Crystal record: Ti6CuSi (Pm-3)

This crystal was derived from V6CuSi (Pm-3; itself a constructed crystal) by replacing V by Ti.

r2SCAN: meta-GGA DFT (our DFT code), gave the structure
HSE06: hybrid DFT (our DFT code), at the r2SCAN geometry
PBEsol: plane-wave DFT (our DFT code), relaxed for itself

Computing times, on virtual CPUs of a shared AMD EPYC server
Method | k-points | One run
r2SCAN (our DFT code) | 7×7×7 | 20 s on 1 CPU
PBEsol (our DFT code) | 7×7×7 | 16 s on 1 CPU
r2SCAN+rVV10 (our DFT code) | 7×7×7 | 18 s on 1 CPU
MS-B86bl (VASP) | 7×7×7 | not given
HSE06 (our DFT code) | 6×6×6 | 45 s on 4 CPUs
One run is the wall time to compute the 8-atom cell from scratch, at fixed geometry with those k-points, plus any analysis of its bands, orbitals and charges, which differs between methods.

In a related crystal, the density of states at E_F still moved on a denser k-mesh. The resistivity is only the part that phonons cause in a perfect, ordered crystal, by the Boltzmann equation with harmonic phonons and no thermal expansion. In tests, half of 74 compounds measured 1.1 to 2 times r2SCAN's value, or 1.2 to 2.1 times PBEsol's, in part from their defects. A quarter measured more, carbides often several times as much, and a few about a third less than was computed. HSE06 tends to make a metal's bands too wide and its moments too large, so a GGA is often nearer to measurement. The density of states is a broadened average over interpolated bands, and can be 20% or more from the value at the Fermi level itself.

Cubic, Pm-3 (No. 200), with a = 4.975 Å
Si 1b (1/2, 1/2, 1/2)
Ti 6f (0, 1/2, 0.247)
Cu 1a (0, 0, 0)

Formation energy (eV/atom): r2SCAN gives −0.274, PBEsol gives −0.311
Volume per atom (Å³): r2SCAN gives 15.39, PBEsol gives 14.95
Resistivity from phonons at 300 K (mean over directions), in μΩ cm: r2SCAN gives 74.7, PBEsol gives 53.9
Bulk modulus (GPa): PBEsol gives 136
Density of states at E_F (states/eV per atom): r2SCAN gives 0.89, HSE06 gives 0.61, PBEsol gives 0.90
Shear modulus (GPa): PBEsol gives 75

It has no band gap in r2SCAN, and the states at the Fermi level are mainly Ti d. It has none in HSE06 either. The machine-learned potential SevenNet-l3i5 disagrees on the shear modulus, giving 38 GPa.

At 0 K, r2SCAN finds no imaginary vibration in a supercell of 216 atoms.